Relaxed structures from a DFT study of Ir(acac)(CO)2 adsorbed on Ir(111) precovered with 11.2 Al per nm²

They can include metastable forms and reference structures, such as a clean host or a free molecule. Learned potentials proposed many of the starting structures, and made any amorphous part.

A slab (Al18C7H7Ir151O4), relaxed in rev-vdW-DF2 with the first 100 atoms held:
187
Lattice="13.643 0 0 -6.8215 11.8152 0 0 0 30" pbc="T T F"
Ir 1.364 0.788 6
Ir 4.093 0.788 6
Ir 6.821 0.788 6
Ir 9.55 0.788 6
Ir 12.279 0.788 6
Ir 0 3.151 6
Ir 2.729 3.151 6
Ir 5.457 3.151 6
Ir 8.186 3.151 6
Ir 10.914 3.151 6
Ir -1.364 5.514 6
Ir 1.364 5.514 6
Ir 4.093 5.514 6
Ir 6.822 5.514 6
Ir 9.55 5.514 6
Ir -2.729 7.877 6
Ir 0 7.877 6
Ir 2.729 7.877 6
Ir 5.457 7.877 6
Ir 8.186 7.877 6
Ir -4.093 10.24 6
Ir -1.364 10.24 6
Ir 1.364 10.24 6
Ir 4.093 10.24 6
Ir 6.822 10.24 6
Ir 0 0 8.228
Ir 2.729 0 8.228
Ir 5.457 0 8.228
Ir 8.186 0 8.228
Ir 10.914 0 8.228
Ir -1.364 2.363 8.228
Ir 1.364 2.363 8.228
Ir 4.093 2.363 8.228
Ir 6.822 2.363 8.228
Ir 9.55 2.363 8.228
Ir -2.729 4.726 8.228
Ir 0 4.726 8.228
Ir 2.729 4.726 8.228
Ir 5.457 4.726 8.228
Ir 8.186 4.726 8.228
Ir -4.093 7.089 8.228
Ir -1.364 7.089 8.228
Ir 1.364 7.089 8.228
Ir 4.093 7.089 8.228
Ir 6.821 7.089 8.228
Ir -5.457 9.452 8.228
Ir -2.729 9.452 8.228
Ir 0 9.452 8.228
Ir 2.729 9.452 8.228
Ir 5.457 9.452 8.228
Ir 0 1.575 10.456
Ir 2.729 1.575 10.456
Ir 5.457 1.575 10.456
Ir 8.186 1.575 10.456
Ir 10.914 1.575 10.456
Ir -1.364 3.938 10.456
Ir 1.364 3.938 10.456
Ir 4.093 3.938 10.456
Ir 6.822 3.938 10.456
Ir 9.55 3.938 10.456
Ir -2.729 6.301 10.456
Ir 0 6.301 10.456
Ir 2.729 6.301 10.456
Ir 5.457 6.301 10.456
Ir 8.186 6.301 10.456
Ir -4.093 8.665 10.456
Ir -1.364 8.665 10.456
Ir 1.364 8.665 10.456
Ir 4.093 8.665 10.456
Ir 6.821 8.665 10.456
Ir -5.457 11.027 10.456
Ir -2.729 11.027 10.456
Ir 0 11.027 10.456
Ir 2.729 11.027 10.456
Ir 5.457 11.027 10.456
Ir 1.364 0.788 12.684
Ir 4.093 0.788 12.684
Ir 6.821 0.788 12.684
Ir 9.55 0.788 12.684
Ir 12.279 0.788 12.684
Ir 0 3.151 12.684
Ir 2.729 3.151 12.684
Ir 5.457 3.151 12.684
Ir 8.186 3.151 12.684
Ir 10.914 3.151 12.684
Ir -1.364 5.514 12.684
Ir 1.364 5.514 12.684
Ir 4.093 5.514 12.684
Ir 6.822 5.514 12.684
Ir 9.55 5.514 12.684
Ir -2.729 7.877 12.684
Ir 0 7.877 12.684
Ir 2.729 7.877 12.684
Ir 5.457 7.877 12.684
Ir 8.186 7.877 12.684
Ir -4.093 10.24 12.684
Ir -1.364 10.24 12.684
Ir 1.364 10.24 12.684
Ir 4.093 10.24 12.684
Ir 6.822 10.24 12.684
Ir 2.731 -0.001 14.899
Ir 5.455 0.001 14.917
Ir -1.358 2.352 14.895
Ir 1.362 2.353 14.901
Ir 4.09 2.357 14.909
Ir 6.823 2.365 14.873
Ir 9.556 2.355 14.902
Ir -2.724 4.717 14.903
Ir 0.007 4.723 14.866
Ir 2.738 4.729 14.907
Ir 5.455 4.725 14.892
Ir 8.188 4.733 14.877
Ir -4.093 7.096 14.922
Ir -1.356 7.093 14.868
Ir 1.379 7.103 14.909
Ir 4.09 7.096 14.918
Ir 6.811 7.089 14.899
Ir 2.72 9.44 14.904
Ir -5.459 9.459 14.912
Ir -2.732 9.452 14.887
Ir 0.018 9.451 14.906
Ir 5.45 9.457 14.913
Ir 1.363 11.802 14.89
Ir 4.079 11.813 14.879
Ir 6.825 11.807 14.914
Ir 8.186 1.572 17.114
Ir -1.346 3.933 17.129
Ir 1.345 3.947 17.103
Ir 6.86 3.945 17.1
Ir 9.551 3.954 17.122
Ir -0.014 6.286 17.066
Ir -1.378 8.655 17.077
Ir -2.723 11.009 17.148
Ir 0.005 11.025 17.148
Ir 2.733 11.036 17.117
Ir 5.422 11.058 17.101
Ir -0.036 1.565 17.152
Ir 2.713 1.569 17.186
Ir 5.483 1.586 17.167
Ir 10.925 1.575 17.169
Ir 4.101 3.942 17.185
Ir -2.7 6.301 17.17
Ir 2.726 6.31 17.171
Ir 5.466 6.303 17.162
Ir 8.194 6.295 17.158
Ir -4.08 8.672 17.189
Ir 4.1 8.676 17.203
Ir 6.827 8.653 17.161
Ir -5.469 11.016 17.193
Ir 1.373 8.683 17.381
Al 9.488 0.812 19.105
Al 1.11 2.469 19.139
Al 6.655 10.486 19.076
Al -4.081 11.662 19.145
Al 5.507 0.008 19.188
Al 4.1 2.341 19.215
Al 7.108 2.488 19.175
Al 10.99 3.131 19.161
Al 2.675 4.719 19.178
Al 5.666 4.797 19.153
Al -1.169 5.45 19.176
Al 9.499 5.446 19.176
Al 1.184 6.923 19.169
Al 5.313 7.731 19.181
Al 8.229 7.876 19.22
Al -2.633 7.972 19.173
Al -0.232 9.411 19.199
Al 2.949 9.652 19.278
O 2.808 11.343 20.377
O 4.807 8.015 20.859
O -4.577 11.132 20.926
Ir 6.997 8.956 21.05
C 3.597 8.843 21.094
C -5.527 10.373 21.169
H 2.415 7.024 21.419
C 3.533 11.256 21.568
H 11.109 1.444 21.715
C 2.663 7.972 21.931
C 3.973 10.035 21.907
C 7.351 7.464 22.214
H 1.721 8.498 22.152
C 10.543 0.71 22.316
H 9.574 1.174 22.561
H 4.518 9.895 22.848
O 7.672 6.595 22.904
H 3.149 7.702 22.887
H 11.095 0.522 23.246

A slab (Al18C7H7Ir151O4), relaxed in rev-vdW-DF2 with the first 100 atoms held:
187
Lattice="13.643 0 0 -6.8215 11.8152 0 0 0 30" pbc="T T F"
Ir 1.364 0.788 6
Ir 4.093 0.788 6
Ir 6.821 0.788 6
Ir 9.55 0.788 6
Ir 12.279 0.788 6
Ir 0 3.151 6
Ir 2.729 3.151 6
Ir 5.457 3.151 6
Ir 8.186 3.151 6
Ir 10.914 3.151 6
Ir -1.364 5.514 6
Ir 1.364 5.514 6
Ir 4.093 5.514 6
Ir 6.822 5.514 6
Ir 9.55 5.514 6
Ir -2.729 7.877 6
Ir 0 7.877 6
Ir 2.729 7.877 6
Ir 5.457 7.877 6
Ir 8.186 7.877 6
Ir -4.093 10.24 6
Ir -1.364 10.24 6
Ir 1.364 10.24 6
Ir 4.093 10.24 6
Ir 6.822 10.24 6
Ir 0 0 8.228
Ir 2.729 0 8.228
Ir 5.457 0 8.228
Ir 8.186 0 8.228
Ir 10.914 0 8.228
Ir -1.364 2.363 8.228
Ir 1.364 2.363 8.228
Ir 4.093 2.363 8.228
Ir 6.822 2.363 8.228
Ir 9.55 2.363 8.228
Ir -2.729 4.726 8.228
Ir 0 4.726 8.228
Ir 2.729 4.726 8.228
Ir 5.457 4.726 8.228
Ir 8.186 4.726 8.228
Ir -4.093 7.089 8.228
Ir -1.364 7.089 8.228
Ir 1.364 7.089 8.228
Ir 4.093 7.089 8.228
Ir 6.821 7.089 8.228
Ir -5.457 9.452 8.228
Ir -2.729 9.452 8.228
Ir 0 9.452 8.228
Ir 2.729 9.452 8.228
Ir 5.457 9.452 8.228
Ir 0 1.575 10.456
Ir 2.729 1.575 10.456
Ir 5.457 1.575 10.456
Ir 8.186 1.575 10.456
Ir 10.914 1.575 10.456
Ir -1.364 3.938 10.456
Ir 1.364 3.938 10.456
Ir 4.093 3.938 10.456
Ir 6.822 3.938 10.456
Ir 9.55 3.938 10.456
Ir -2.729 6.301 10.456
Ir 0 6.301 10.456
Ir 2.729 6.301 10.456
Ir 5.457 6.301 10.456
Ir 8.186 6.301 10.456
Ir -4.093 8.665 10.456
Ir -1.364 8.665 10.456
Ir 1.364 8.665 10.456
Ir 4.093 8.665 10.456
Ir 6.821 8.665 10.456
Ir -5.457 11.027 10.456
Ir -2.729 11.027 10.456
Ir 0 11.027 10.456
Ir 2.729 11.027 10.456
Ir 5.457 11.027 10.456
Ir 1.364 0.788 12.684
Ir 4.093 0.788 12.684
Ir 6.821 0.788 12.684
Ir 9.55 0.788 12.684
Ir 12.279 0.788 12.684
Ir 0 3.151 12.684
Ir 2.729 3.151 12.684
Ir 5.457 3.151 12.684
Ir 8.186 3.151 12.684
Ir 10.914 3.151 12.684
Ir -1.364 5.514 12.684
Ir 1.364 5.514 12.684
Ir 4.093 5.514 12.684
Ir 6.822 5.514 12.684
Ir 9.55 5.514 12.684
Ir -2.729 7.877 12.684
Ir 0 7.877 12.684
Ir 2.729 7.877 12.684
Ir 5.457 7.877 12.684
Ir 8.186 7.877 12.684
Ir -4.093 10.24 12.684
Ir -1.364 10.24 12.684
Ir 1.364 10.24 12.684
Ir 4.093 10.24 12.684
Ir 6.822 10.24 12.684
Ir 2.724 0 14.906
Ir 9.558 2.349 14.9
Ir 1.365 2.356 14.9
Ir 4.101 2.365 14.899
Ir 6.816 2.372 14.879
Ir 12.279 2.358 14.875
Ir 0.008 4.723 14.865
Ir 2.735 4.734 14.917
Ir 5.455 4.726 14.886
Ir 8.185 4.728 14.895
Ir 10.914 4.72 14.902
Ir -1.355 7.097 14.867
Ir 1.385 7.095 14.909
Ir 4.085 7.095 14.906
Ir 6.822 7.096 14.923
Ir 9.546 7.092 14.918
Ir 2.722 9.447 14.911
Ir 5.452 9.448 14.895
Ir 8.17 9.441 14.895
Ir -2.731 9.451 14.888
Ir 0.015 9.457 14.907
Ir -6.815 11.814 14.897
Ir -1.364 11.812 14.903
Ir 1.372 11.804 14.902
Ir 4.086 11.806 14.91
Ir -0.028 1.594 17.13
Ir 2.731 1.579 17.149
Ir 8.191 1.573 17.085
Ir 10.91 1.583 17.148
Ir -1.352 3.927 17.128
Ir 1.343 3.946 17.129
Ir 4.106 3.944 17.132
Ir 6.832 3.946 17.144
Ir 9.562 3.936 17.125
Ir -2.691 6.314 17.144
Ir -0.015 6.286 17.057
Ir 5.477 6.284 17.105
Ir -1.388 8.659 17.097
Ir -2.738 11.011 17.133
Ir 5.451 11.015 17.109
Ir 5.48 1.577 17.188
Ir -4.104 8.671 17.168
Ir 1.359 8.676 17.193
Ir 4.096 8.719 17.152
Ir 6.826 8.674 17.161
Ir -5.461 10.997 17.158
Ir 0.008 11.029 17.156
Ir 2.733 6.314 17.31
Ir 8.194 6.284 17.275
Ir 2.736 11.037 17.282
Al 13.586 0.012 19.079
Al 9.693 5.465 19.148
Al 4.389 7.241 19.064
Al 9.371 0.871 19.185
Al 1.239 2.397 19.153
Al 4.147 2.41 19.187
Al 7.062 2.469 19.16
Al 11.002 3.086 19.178
Al 2.692 4.662 19.198
Al -1.122 5.425 19.172
Al 6.594 5.403 19.192
Al 1.118 7.016 19.16
Al 8.079 7.962 19.216
Al -2.689 8.052 19.177
Al -0.092 9.434 19.155
Al -4.113 11.718 19.167
Al -1.379 11.761 19.199
Al 4.191 10.231 19.263
O 5.555 11.303 20.325
O 4.722 7.833 20.718
H 2.095 8.205 21.052
C 4.056 9.185 21.066
Ir 6.668 7.084 21.178
C 2.736 8.816 21.712
C 5.59 11 21.669
C 7.94 5.907 21.77
H 2.163 9.724 21.958
C 4.876 9.925 22.053
H 0.634 0.074 22.223
O 8.709 5.176 22.249
H 12.866 1.132 22.412
C 7.229 8.46 22.417
C 13.216 0.092 22.524
H 2.898 8.236 22.639
O 7.872 9.091 23.144
H 4.819 9.674 23.118
H 6.324 11.612 23.578

A slab (Al18C7H7Ir151O4), relaxed in rev-vdW-DF2 with the first 100 atoms held:
187
Lattice="13.643 0 0 -6.8215 11.8152 0 0 0 30" pbc="T T F"
Ir 1.364 0.788 6
Ir 4.093 0.788 6
Ir 6.821 0.788 6
Ir 9.55 0.788 6
Ir 12.279 0.788 6
Ir 0 3.151 6
Ir 2.729 3.151 6
Ir 5.457 3.151 6
Ir 8.186 3.151 6
Ir 10.914 3.151 6
Ir -1.364 5.514 6
Ir 1.364 5.514 6
Ir 4.093 5.514 6
Ir 6.822 5.514 6
Ir 9.55 5.514 6
Ir -2.729 7.877 6
Ir 0 7.877 6
Ir 2.729 7.877 6
Ir 5.457 7.877 6
Ir 8.186 7.877 6
Ir -4.093 10.24 6
Ir -1.364 10.24 6
Ir 1.364 10.24 6
Ir 4.093 10.24 6
Ir 6.822 10.24 6
Ir 0 0 8.228
Ir 2.729 0 8.228
Ir 5.457 0 8.228
Ir 8.186 0 8.228
Ir 10.914 0 8.228
Ir -1.364 2.363 8.228
Ir 1.364 2.363 8.228
Ir 4.093 2.363 8.228
Ir 6.822 2.363 8.228
Ir 9.55 2.363 8.228
Ir -2.729 4.726 8.228
Ir 0 4.726 8.228
Ir 2.729 4.726 8.228
Ir 5.457 4.726 8.228
Ir 8.186 4.726 8.228
Ir -4.093 7.089 8.228
Ir -1.364 7.089 8.228
Ir 1.364 7.089 8.228
Ir 4.093 7.089 8.228
Ir 6.821 7.089 8.228
Ir -5.457 9.452 8.228
Ir -2.729 9.452 8.228
Ir 0 9.452 8.228
Ir 2.729 9.452 8.228
Ir 5.457 9.452 8.228
Ir 0 1.575 10.456
Ir 2.729 1.575 10.456
Ir 5.457 1.575 10.456
Ir 8.186 1.575 10.456
Ir 10.914 1.575 10.456
Ir -1.364 3.938 10.456
Ir 1.364 3.938 10.456
Ir 4.093 3.938 10.456
Ir 6.822 3.938 10.456
Ir 9.55 3.938 10.456
Ir -2.729 6.301 10.456
Ir 0 6.301 10.456
Ir 2.729 6.301 10.456
Ir 5.457 6.301 10.456
Ir 8.186 6.301 10.456
Ir -4.093 8.665 10.456
Ir -1.364 8.665 10.456
Ir 1.364 8.665 10.456
Ir 4.093 8.665 10.456
Ir 6.821 8.665 10.456
Ir -5.457 11.027 10.456
Ir -2.729 11.027 10.456
Ir 0 11.027 10.456
Ir 2.729 11.027 10.456
Ir 5.457 11.027 10.456
Ir 1.364 0.788 12.684
Ir 4.093 0.788 12.684
Ir 6.821 0.788 12.684
Ir 9.55 0.788 12.684
Ir 12.279 0.788 12.684
Ir 0 3.151 12.684
Ir 2.729 3.151 12.684
Ir 5.457 3.151 12.684
Ir 8.186 3.151 12.684
Ir 10.914 3.151 12.684
Ir -1.364 5.514 12.684
Ir 1.364 5.514 12.684
Ir 4.093 5.514 12.684
Ir 6.822 5.514 12.684
Ir 9.55 5.514 12.684
Ir -2.729 7.877 12.684
Ir 0 7.877 12.684
Ir 2.729 7.877 12.684
Ir 5.457 7.877 12.684
Ir 8.186 7.877 12.684
Ir -4.093 10.24 12.684
Ir -1.364 10.24 12.684
Ir 1.364 10.24 12.684
Ir 4.093 10.24 12.684
Ir 6.822 10.24 12.684
Ir 0.009 0.003 14.89
Ir 2.728 0 14.894
Ir -1.361 2.359 14.873
Ir 1.372 2.358 14.887
Ir 4.099 2.372 14.93
Ir 6.813 2.366 14.878
Ir 9.555 2.357 14.896
Ir -2.723 4.725 14.918
Ir 0.006 4.73 14.862
Ir 2.74 4.732 14.93
Ir 5.455 4.733 14.915
Ir 8.188 4.729 14.885
Ir -1.371 7.085 14.887
Ir 1.381 7.09 14.913
Ir 4.087 7.077 14.9
Ir 6.814 7.095 14.913
Ir 9.546 7.089 14.93
Ir -2.736 9.442 14.887
Ir 2.728 9.443 14.898
Ir 5.453 9.45 14.894
Ir 8.176 9.444 14.905
Ir 0.018 9.459 14.884
Ir -1.366 11.809 14.892
Ir 1.366 11.805 14.887
Ir 4.093 11.806 14.908
Ir -0.03 1.587 17.125
Ir 8.203 1.557 17.09
Ir 10.912 1.592 17.131
Ir -1.345 3.929 17.13
Ir 1.333 3.934 17.096
Ir 6.877 3.918 17.119
Ir -0.018 6.279 17.082
Ir -1.363 8.665 17.065
Ir 4.09 8.684 17.122
Ir 6.816 8.677 17.136
Ir -5.465 11.006 17.136
Ir -2.74 11.003 17.114
Ir 0.007 11.02 17.147
Ir 5.464 11.025 17.138
Ir 2.722 1.569 17.164
Ir 5.474 1.555 17.165
Ir 9.562 3.939 17.153
Ir 5.467 6.341 17.176
Ir 8.181 6.288 17.152
Ir -4.102 8.67 17.225
Ir 1.358 8.674 17.173
Ir 2.714 11.03 17.182
Ir 4.114 3.953 17.267
Ir -2.725 6.308 17.271
Ir 2.724 6.331 17.317
Al 5.854 4.856 19.101
Al -2.568 8.128 19.13
Al 4.146 10.302 19.105
Al 6.748 11.788 19.127
Al 9.451 0.824 19.181
Al 4.11 2.321 19.21
Al 7.059 2.348 19.157
Al 1.193 2.381 19.161
Al 11.014 3.103 19.168
Al 2.53 4.654 19.173
Al 9.392 5.382 19.207
Al -1.208 5.467 19.188
Al 1.128 7.054 19.197
Al 4.305 7.365 19.248
Al 8.004 7.939 19.158
Al -0.027 9.45 19.174
Al -4.117 11.631 19.157
Al -1.391 11.717 19.188
O 4.245 9.023 20.4
O 6.057 5.565 20.725
C 4.907 6.477 21.05
Ir 8.084 6.314 21.131
H 3.622 4.726 21.422
C 4.967 8.874 21.579
C -4.182 7.331 21.778
H 5.749 10.858 21.79
C 3.96 5.654 21.92
C 5.38 7.628 21.874
H 3.064 6.238 22.179
C 8.312 4.788 22.307
O -3.326 7.941 22.28
C 5.184 10.108 22.374
H 4.222 10.573 22.647
H 5.887 7.441 22.828
H 4.467 5.348 22.853
O 8.614 3.923 23.007
H 5.747 9.882 23.288

A slab (Al18Ir150), relaxed in rev-vdW-DF2 with the first 100 atoms held:
168
Lattice="13.643 0 0 -6.8215 11.8152 0 0 0 30" pbc="T T F"
Ir 1.364 0.788 6
Ir 4.093 0.788 6
Ir 6.821 0.788 6
Ir 9.55 0.788 6
Ir 12.279 0.788 6
Ir 0 3.151 6
Ir 2.729 3.151 6
Ir 5.457 3.151 6
Ir 8.186 3.151 6
Ir 10.914 3.151 6
Ir -1.364 5.514 6
Ir 1.364 5.514 6
Ir 4.093 5.514 6
Ir 6.822 5.514 6
Ir 9.55 5.514 6
Ir -2.729 7.877 6
Ir 0 7.877 6
Ir 2.729 7.877 6
Ir 5.457 7.877 6
Ir 8.186 7.877 6
Ir -4.093 10.24 6
Ir -1.364 10.24 6
Ir 1.364 10.24 6
Ir 4.093 10.24 6
Ir 6.822 10.24 6
Ir 0 0 8.228
Ir 2.729 0 8.228
Ir 5.457 0 8.228
Ir 8.186 0 8.228
Ir 10.914 0 8.228
Ir -1.364 2.363 8.228
Ir 1.364 2.363 8.228
Ir 4.093 2.363 8.228
Ir 6.822 2.363 8.228
Ir 9.55 2.363 8.228
Ir -2.729 4.726 8.228
Ir 0 4.726 8.228
Ir 2.729 4.726 8.228
Ir 5.457 4.726 8.228
Ir 8.186 4.726 8.228
Ir -4.093 7.089 8.228
Ir -1.364 7.089 8.228
Ir 1.364 7.089 8.228
Ir 4.093 7.089 8.228
Ir 6.821 7.089 8.228
Ir -5.457 9.452 8.228
Ir -2.729 9.452 8.228
Ir 0 9.452 8.228
Ir 2.729 9.452 8.228
Ir 5.457 9.452 8.228
Ir 0 1.575 10.456
Ir 2.729 1.575 10.456
Ir 5.457 1.575 10.456
Ir 8.186 1.575 10.456
Ir 10.914 1.575 10.456
Ir -1.364 3.938 10.456
Ir 1.364 3.938 10.456
Ir 4.093 3.938 10.456
Ir 6.822 3.938 10.456
Ir 9.55 3.938 10.456
Ir -2.729 6.301 10.456
Ir 0 6.301 10.456
Ir 2.729 6.301 10.456
Ir 5.457 6.301 10.456
Ir 8.186 6.301 10.456
Ir -4.093 8.665 10.456
Ir -1.364 8.665 10.456
Ir 1.364 8.665 10.456
Ir 4.093 8.665 10.456
Ir 6.821 8.665 10.456
Ir -5.457 11.027 10.456
Ir -2.729 11.027 10.456
Ir 0 11.027 10.456
Ir 2.729 11.027 10.456
Ir 5.457 11.027 10.456
Ir 1.364 0.788 12.684
Ir 4.093 0.788 12.684
Ir 6.821 0.788 12.684
Ir 9.55 0.788 12.684
Ir 12.279 0.788 12.684
Ir 0 3.151 12.684
Ir 2.729 3.151 12.684
Ir 5.457 3.151 12.684
Ir 8.186 3.151 12.684
Ir 10.914 3.151 12.684
Ir -1.364 5.514 12.684
Ir 1.364 5.514 12.684
Ir 4.093 5.514 12.684
Ir 6.822 5.514 12.684
Ir 9.55 5.514 12.684
Ir -2.729 7.877 12.684
Ir 0 7.877 12.684
Ir 2.729 7.877 12.684
Ir 5.457 7.877 12.684
Ir 8.186 7.877 12.684
Ir -4.093 10.24 12.684
Ir -1.364 10.24 12.684
Ir 1.364 10.24 12.684
Ir 4.093 10.24 12.684
Ir 6.822 10.24 12.684
Ir 2.739 0.005 14.879
Ir 5.458 0.001 14.909
Ir -1.359 2.356 14.889
Ir 1.362 2.357 14.902
Ir 4.098 2.364 14.912
Ir 6.818 2.367 14.889
Ir 9.556 2.355 14.908
Ir -2.724 4.718 14.919
Ir 0.002 4.724 14.88
Ir 2.734 4.722 14.906
Ir 5.46 4.719 14.891
Ir 8.192 4.726 14.882
Ir -4.094 7.091 14.914
Ir -1.359 7.088 14.884
Ir 1.375 7.096 14.899
Ir 4.09 7.085 14.889
Ir 6.818 7.094 14.897
Ir -2.724 9.449 14.882
Ir 2.721 9.447 14.891
Ir 8.182 9.448 14.889
Ir 0.013 9.454 14.9
Ir 5.461 9.458 14.916
Ir 1.361 11.808 14.894
Ir 4.089 11.814 14.89
Ir 6.821 11.811 14.898
Ir 8.196 1.568 17.124
Ir 1.342 3.942 17.121
Ir 9.544 3.945 17.144
Ir 6.85 3.957 17.128
Ir -0.007 6.289 17.097
Ir 5.459 6.322 17.113
Ir 8.188 6.298 17.14
Ir -4.087 8.672 17.142
Ir -1.376 8.665 17.096
Ir 4.101 8.66 17.114
Ir -5.462 11.015 17.09
Ir -2.746 11.01 17.129
Ir 2.737 11.047 17.125
Ir 5.45 11.044 17.145
Ir -0.038 1.559 17.15
Ir 2.714 1.566 17.163
Ir 5.473 1.576 17.197
Ir 10.922 1.568 17.166
Ir -1.351 3.924 17.151
Ir 4.1 3.957 17.2
Ir -2.715 6.311 17.207
Ir 2.724 6.306 17.151
Ir -0.003 11.025 17.151
Ir 1.372 8.672 17.271
Ir 6.819 8.676 17.254
Al 1.16 2.394 19.142
Al 9.499 0.719 19.181
Al 4.077 2.353 19.212
Al 7.068 2.454 19.165
Al 10.96 3.096 19.184
Al 2.656 4.729 19.192
Al 5.655 4.896 19.168
Al 9.457 5.438 19.188
Al -1.193 5.474 19.178
Al 1.272 6.995 19.195
Al 5.265 7.796 19.199
Al 8.22 7.881 19.204
Al -2.659 8.053 19.18
Al -0.118 9.424 19.196
Al 3.021 9.621 19.173
Al 6.817 10.61 19.172
Al -4.187 11.658 19.158
Al -1.405 11.748 19.191
